Relaxed point defects in Cs2ThCl4F2 (C2/m)

Each is one defect in a periodic cell, named by the atoms that it adds and removes. Nearby atoms may have rearranged, and its site needn't be the most stable one. Unless it was free, the lattice is the bulk crystal's, which may come from another functional.

One Th vacancy (Cl32Cs16F16Th7), relaxed in r2SCAN+rVV10:
71
Lattice="2.0393 -7.7361 -11.5181 -2.0393 -7.7361 11.5181 -9.9716 15.4722 -11.4557" pbc="T T T"
Cl -7.37 5.662 -18.312
Th -8.915 7.636 -17.227
Cl -4.38 1.768 -16.017
F -7.516 7.905 -15.607
Cs -7.339 3.589 -15.212
Cs -5.701 -0.066 -13.282
F -5.276 4.063 -13.111
Cl -9.252 1.434 -12.975
Cl -2.565 -1.915 -12.72
Cl -8.51 9.749 -12.656
F -7.519 2.136 -12.572
Cl -8.517 5.735 -12.649
Th -9.948 7.731 -11.456
Cl 0.904 -7.742 -10.345
Cl -5.567 -1.947 -10.273
Cl 0.473 -5.508 -10.23
Cl -5.269 1.8 -10.211
Cl -5.451 5.751 -10.238
Cs -8.301 3.538 -9.883
F -8.516 7.919 -9.862
F -2.634 -3.591 -9.83
Cs -2.304 -0.186 -9.607
Cs -8.245 11.338 -9.515
Cs -6.617 7.67 -7.554
Cs -0.648 -3.723 -7.523
Cs -6.559 -0.052 -7.469
F -6.418 3.589 -7.353
F -0.412 -8.137 -7.319
F -6.352 -3.962 -7.31
Cl -9.553 1.831 -7.044
Cl -3.464 1.825 -6.95
Cl -3.512 -5.865 -6.946
Cl -9.463 5.66 -6.887
Cl -9.522 9.601 -6.921
Cl -3.549 -1.9 -6.765
Th -4.976 3.758 -5.765
Th -4.982 -3.952 -5.654
Th -10.952 7.634 -5.704
Cl -0.428 -5.818 -4.68
Cl -6.441 -1.99 -4.465
Cl -6.345 1.759 -4.48
Cl -6.447 5.709 -4.538
Cl -0.338 -9.761 -4.437
Cl -0.227 -2.028 -4.291
F -3.545 -4.082 -4.059
F -3.578 3.723 -4.132
F -9.528 7.783 -4.096
Cs -9.261 3.606 -3.965
Cs -3.316 -7.781 -3.896
Cs -3.168 0.048 -3.752
Cs -1.7 -11.688 -1.865
F -0.964 0.835 -1.915
Cs -1.668 -4.083 -1.834
Cs -7.631 -0.147 -1.788
F -1.38 -7.563 -1.623
F -7.502 3.961 -1.535
Cl -4.576 -5.926 -1.13
Cl -4.46 -1.945 -1.139
Cl -4.59 1.874 -1.104
Th -6.039 3.869 0.048
Th -5.967 -3.901 0.057
Cl -0.958 -2.301 1.042
Cl -1.393 -9.755 1.158
Cl -7.392 1.816 1.235
Cl -1.49 -5.855 1.273
F -4.546 -3.701 1.659
Cs -4.386 -0.115 1.905
Cs -2.598 -3.704 3.867
F -2.426 -8.222 4.195
Cl -5.604 -1.938 4.618
Cl -2.486 -5.764 6.658
